Relaxed structures: Ca(111) on N-ended Ta2N(−12−11) (ε-Fe2N structure)

The metal film is strained to fit the substrate, and the learned potential PET-MAD placed it. DFT then relaxed the substrate's upper half and the film's two nearest planes, with the rest of the film rigid.

The strained film alone (32 Ca atoms), relaxed in r2SCAN+rVV10:
32
Lattice="7.2167 0 0 2.8489 14.1494 0 0 0 30.6041" pbc="T T F"
Ca 3.276 1.432 15.432
Ca 4.039 12.161 15.435
Ca 6.878 1.405 15.495
Ca 2.708 5.077 15.515
Ca 8.226 8.504 15.517
Ca 7.665 12.188 15.513
Ca 6.334 5.08 15.585
Ca 4.627 8.51 15.612
Ca 4.261 3.245 18.548
Ca 0.655 3.251 18.589
Ca 3.142 10.341 18.588
Ca 6.751 10.304 18.591
Ca 5.134 13.858 18.602
Ca 1.911 6.797 18.679
Ca 5.52 6.779 18.733
Ca 8.741 13.866 18.669
Ca 0.661 1.21 21.843
Ca 4.27 1.21 21.843
Ca 2.276 4.747 21.843
Ca 5.884 4.747 21.843
Ca 3.89 8.285 21.843
Ca 7.498 8.285 21.843
Ca 5.504 11.822 21.843
Ca 9.113 11.822 21.843
Ca 2.402 2.389 25.046
Ca 6.011 2.389 25.046
Ca 4.017 5.926 25.046
Ca 7.625 5.926 25.046
Ca 2.023 9.464 25.046
Ca 5.631 9.464 25.046
Ca 3.637 13.001 25.046
Ca 7.245 13.001 25.046

The substrate's slab alone (24 N and 48 Ta atoms), relaxed in r2SCAN+rVV10:
72
Lattice="7.2167 0 0 2.8489 14.1494 0 0 0 30.6041" pbc="T T F"
N 7.007 1.796 5.5
N 3.145 6.513 5.501
N 8.431 8.871 5.5
N 4.569 13.588 5.501
Ta 7.266 3.865 5.649
Ta 5.224 6.359 5.649
Ta 8.691 10.94 5.649
Ta 6.649 13.434 5.649
Ta 1.958 1.602 5.676
Ta 3.382 8.676 5.676
Ta 4.875 1.981 5.88
Ta 2.906 4.387 5.88
Ta 6.299 9.056 5.88
Ta 4.33 11.462 5.88
Ta 8.278 6.776 5.95
Ta 9.702 13.851 5.95
N 6.759 5.533 6.813
N 8.183 12.608 6.813
Ta 7.16 1.908 7.843
Ta 5.253 4.3 7.81
Ta 3.284 6.641 7.844
Ta 8.584 8.983 7.843
Ta 6.677 11.374 7.81
Ta 4.708 13.716 7.844
N 5.013 2.166 7.97
N 3.113 4.486 7.971
N 6.437 9.24 7.97
N 4.537 11.561 7.971
Ta 4.836 0.018 8.198
Ta 2.894 2.368 8.208
Ta 0.973 4.736 8.197
Ta 6.26 7.093 8.198
Ta 4.318 9.442 8.208
Ta 2.398 11.811 8.197
N 1.424 1.166 9.18
N 2.849 8.241 9.18
Ta 5.22 2.312 10.129
Ta 3.297 4.66 10.129
Ta 6.644 9.386 10.129
Ta 4.721 11.734 10.129
Ta 8.61 7.049 10.199
Ta 10.035 14.123 10.199
N 5.065 0.176 10.375
N 1.173 4.93 10.375
N 6.489 7.251 10.375
N 2.597 12.005 10.375
Ta 2.927 0.447 10.511
Ta 1.016 2.781 10.511
Ta 6.256 5.122 10.54
Ta 4.351 7.522 10.511
Ta 2.441 9.855 10.511
Ta 7.681 12.197 10.54
N 4.735 3.876 11.488
N 6.159 10.951 11.488
Ta 3.233 2.647 12.395
Ta 4.658 9.722 12.395
Ta 5.227 0.345 12.538
Ta 1.371 5.056 12.537
Ta 6.652 7.42 12.538
Ta 2.795 12.131 12.537
Ta 6.292 3.037 12.612
Ta 4.219 5.569 12.612
Ta 7.717 10.111 12.612
Ta 5.644 12.644 12.612
N 3.087 0.566 12.834
Ta 0.91 0.745 12.796
N 1.164 2.914 12.834
N 4.511 7.641 12.834
Ta 2.334 7.819 12.796
N 2.589 9.989 12.834
N 8.124 6.651 13.644
N 9.549 13.726 13.644

The strained film alone (32 Ca atoms), relaxed in r2SCAN+rVV10:
32
Lattice="7.2167 0 0 2.8489 14.1494 0 0 0 30.6041" pbc="T T F"
Ca 1.696 0.695 15.021
Ca 5.304 0.695 15.021
Ca 3.31 4.232 15.021
Ca 6.918 4.232 15.021
Ca 4.924 7.77 15.021
Ca 8.533 7.77 15.021
Ca 2.93 11.307 15.021
Ca 6.539 11.307 15.021
Ca 3.718 2.24 18.157
Ca 7.326 2.24 18.157
Ca 1.724 5.777 18.157
Ca 5.332 5.777 18.157
Ca 3.338 9.315 18.157
Ca 6.946 9.315 18.157
Ca 4.952 12.852 18.157
Ca 8.561 12.852 18.157
Ca 0.343 0.234 21.367
Ca 3.951 0.234 21.367
Ca 1.957 3.771 21.367
Ca 5.565 3.771 21.367
Ca 3.571 7.309 21.367
Ca 7.18 7.309 21.367
Ca 5.186 10.846 21.367
Ca 8.794 10.846 21.367
Ca 2.084 1.413 24.57
Ca 5.692 1.413 24.57
Ca 3.698 4.95 24.57
Ca 7.306 4.95 24.57
Ca 5.312 8.488 24.57
Ca 8.921 8.488 24.57
Ca 3.318 12.025 24.57
Ca 6.927 12.025 24.57
